Relaxed crystal structures

La2O (Fd-3m), relaxed in r2SCAN:
{"group": "Fd-3m", "origin": 2, "cell": {"a": 10.737}, "sites": [["La", "32e", 0.2389, 0.2389, 0.2389], ["O", "16c", 0, 0, 0]]}

Sc5O2 (C2/m), relaxed in r2SCAN:
{"group": "C2/m", "cell": {"a": 10.878, "b": 3.304, "c": 7.971, "beta": 123.81}, "sites": [["Sc", "2c", 0, 0, 0.5], ["Sc", "4i", 0.2036, 0, 0.2848], ["Sc", "4i", 0.391, 0, 0.1098], ["O", "4i", 0.2014, 0, 0.7935]]}

Sc5O2 (C2/m), relaxed in PBEsol:
{"group": "C2/m", "cell": {"a": 10.713, "b": 3.255, "c": 7.857, "beta": 122.74}, "sites": [["Sc", "2c", 0, 0, 0.5], ["Sc", "4i", 0.2057, 0, 0.2893], ["Sc", "4i", 0.3913, 0, 0.1063], ["O", "4i", 0.1995, 0, 0.7943]]}
